Relaxed crystal structures

BaSi6 (Cmcm), relaxed in r2SCAN+rVV10:
{"group": "Cmcm", "cell": {"a": 4.444, "b": 10.438, "c": 12.005}, "sites": [["Ba", "4c", 0, 0.2221, 0.25], ["Si", "8f", 0, 0.061, 0.648], ["Si", "8f", 0, 0.2537, 0.538], ["Si", "8f", 0, 0.477, 0.5976]]}

Ba3Si4 (Immm), relaxed in r2SCAN+rVV10:
{"group": "Immm", "cell": {"a": 5.072, "b": 19.091, "c": 4.069}, "sites": [["Ba", "2c", 0.5, 0.5, 0], ["Ba", "4g", 0, 0.1841, 0], ["Si", "4g", 0, 0.3692, 0], ["Si", "4h", 0, 0.4369, 0.5]]}

BaSi3 (P21/m), relaxed in r2SCAN+rVV10:
{"group": "P2_1/m", "cell": {"a": 5.57, "b": 4.282, "c": 8.252, "beta": 101.38}, "sites": [["Ba", "2e", 0.0712, 0.25, 0.2346], ["Si", "2e", 0.4009, 0.25, 0.6538], ["Si", "2e", 0.4188, 0.25, 0.9401], ["Si", "2e", 0.6782, 0.25, 0.4736]]}

BaSi2 (R-3m), relaxed in r2SCAN+rVV10:
{"group": "R-3m", "cell": {"a": 13.14, "c": 5.019}, "sites": [["Ba", "9d", 0.5, 0, 0.5], ["Si", "18h", 0.0634, -0.0634, 0.2976]]}

BaSi4 (I4/mmm), relaxed in PBEsol:
{"group": "I4/mmm", "cell": {"a": 4.457, "c": 10.514}, "sites": [["Ba", "2a", 0, 0, 0], ["Si", "4d", 0, 0.5, 0.25], ["Si", "4e", 0, 0, 0.3485]]}

BaSi7 (C2/m), relaxed in r2SCAN+rVV10:
{"group": "C2/m", "cell": {"a": 10.969, "b": 4.218, "c": 14.075, "beta": 102.53}, "sites": [["Ba", "4i", 0.2669, 0, 0.2188], ["Si", "4i", 0.9654, 0, 0.1324], ["Si", "4i", 0.545, 0, 0.0852], ["Si", "4i", 0.7543, 0, 0.037], ["Si", "4i", 0.0136, 0, 0.3081], ["Si", "4i", 0.6231, 0, 0.3496], ["Si", "4i", 0.8533, 0, 0.4072], ["Si", "4i", 0.6081, 0, 0.5135]]}

BaSi3 (C2/m), relaxed in r2SCAN+rVV10:
{"group": "C2/m", "cell": {"a": 10.336, "b": 4.324, "c": 8.892, "beta": 101.38}, "sites": [["Ba", "4i", 0.8379, 0, 0.3457], ["Si", "4i", 0.1037, 0, 0.2257], ["Si", "4i", 0.5009, 0, 0.1343], ["Si", "4i", 0.2604, 0, 0.0591]]}

BaSi5 (P6/mmm), relaxed in PBEsol:
{"group": "P6/mmm", "cell": {"a": 4.433, "c": 6.704}, "sites": [["Ba", "1a", 0, 0, 0], ["Si", "1b", 0, 0, 0.5], ["Si", "4h", "1/3", "2/3", 0.3232]]}

BaSi5 (Imma), relaxed in r2SCAN+rVV10:
{"group": "Imma", "cell": {"a": 4.551, "b": 7.906, "c": 13.778}, "sites": [["Ba", "4e", 0, 0.25, 0.0295], ["Si", "4e", 0, 0.25, 0.2841], ["Si", "8h", 0, 0.0238, 0.6346], ["Si", "8h", 0, 0.0985, 0.8047]]}

BaSi6 (C2/m), relaxed in r2SCAN+rVV10:
{"group": "C2/m", "cell": {"a": 10.338, "b": 3.925, "c": 8.976, "beta": 121.8}, "sites": [["Ba", "2c", 0, 0, 0.5], ["Si", "4i", 0.195, 0, 0.278], ["Si", "4i", 0.5447, 0, 0.1524], ["Si", "4i", 0.2912, 0, 0.0879]]}
